Relaxed crystal structures

GaPO4 (Cmcm), relaxed in HSE06:
{"group": "Cmcm", "cell": {"a": 5.185, "b": 7.703, "c": 6.254}, "sites": [["Ga", "4a", 0, 0, 0], ["P", "4c", 0, 0.346, 0.25], ["O", "8f", 0, 0.239, 0.0479], ["O", "8g", 0.2449, 0.4647, 0.25]]}

GaPO4 (Cmcm), relaxed in r2SCAN:
{"group": "Cmcm", "cell": {"a": 5.191, "b": 7.672, "c": 6.206}, "sites": [["Ga", "4a", 0, 0, 0], ["P", "4c", 0, 0.3478, 0.25], ["O", "8f", 0, 0.2411, 0.0452], ["O", "8g", 0.2451, 0.4675, 0.25]]}

GaVO4 (Cmcm), relaxed in HSE06:
{"group": "Cmcm", "cell": {"a": 5.56, "b": 8.226, "c": 6.043}, "sites": [["Ga", "4a", 0, 0, 0], ["V", "4c", 0, 0.3565, 0.25], ["O", "8f", 0, 0.2373, 0.0336], ["O", "8g", 0.2659, 0.4768, 0.25]]}

GaAsO4 (Cmcm), relaxed in HSE06:
{"group": "Cmcm", "cell": {"a": 5.4, "b": 7.971, "c": 6.286}, "sites": [["Ga", "4a", 0, 0, 0], ["As", "4c", 0, 0.3462, 0.25], ["O", "8f", 0, 0.2344, 0.0278], ["O", "8g", 0.2548, 0.4748, 0.25]]}

GaCrO4 (Cmcm), relaxed in HSE06:
{"group": "Cmcm", "cell": {"a": 5.537, "b": 8.035, "c": 6.045}, "sites": [["Ga", "4a", 0, 0, 0], ["Cr", "4c", 0, 0.3576, 0.25], ["O", "8f", 0, 0.2471, 0.026], ["O", "8g", 0.2675, 0.4786, 0.25]]}

GaCrO4 (Cmcm), relaxed in r2SCAN+U:
{"group": "Cmcm", "cell": {"a": 5.564, "b": 7.95, "c": 6.041}, "sites": [["Ga", "4a", 0, 0, 0], ["Cr", "4c", 0, 0.3603, 0.25], ["O", "8f", 0, 0.2481, 0.0219], ["O", "8g", 0.2679, 0.4816, 0.25]]}

GaVO4 (P-1), relaxed in HSE06:
{"group": "P-1", "cell": {"a": 6.646, "b": 7.947, "c": 9.282, "alpha": 96.76, "beta": 106.57, "gamma": 101.6}, "sites": [["Ga", "2i", 0.7512, 0.6953, 0.4096], ["Ga", "2i", 0.4653, 0.8852, 0.2097], ["Ga", "2i", 0.968, 0.3044, 0.0126], ["V", "2i", 0.0049, 0.9962, 0.2568], ["V", "2i", 0.1977, 0.5992, 0.3424], ["V", "2i", 0.519, 0.2973, 0.1283], ["O", "2i", 0.643, 0.4828, 0.2528], ["O", "2i", 0.2554, 0.4383, 0.4281], ["O", "2i", 0.0503, 0.6969, 0.4246], ["O", "2i", 0.159, 0.0966, 0.428], ["O", "2i", 0.4521, 0.7387, 0.3589], ["O", "2i", 0.761, 0.865, 0.2656], ["O", "2i", 0.5259, 0.1233, 0.2177], ["O", "2i", 0.1499, 0.87, 0.1748], ["O", "2i", 0.355, 0.7298, 0.0176], ["O", "2i", 0.2636, 0.2943, 0.0393], ["O", "2i", 0.9492, 0.1427, 0.1518], ["O", "2i", 0.0537, 0.5246, 0.1467]]}
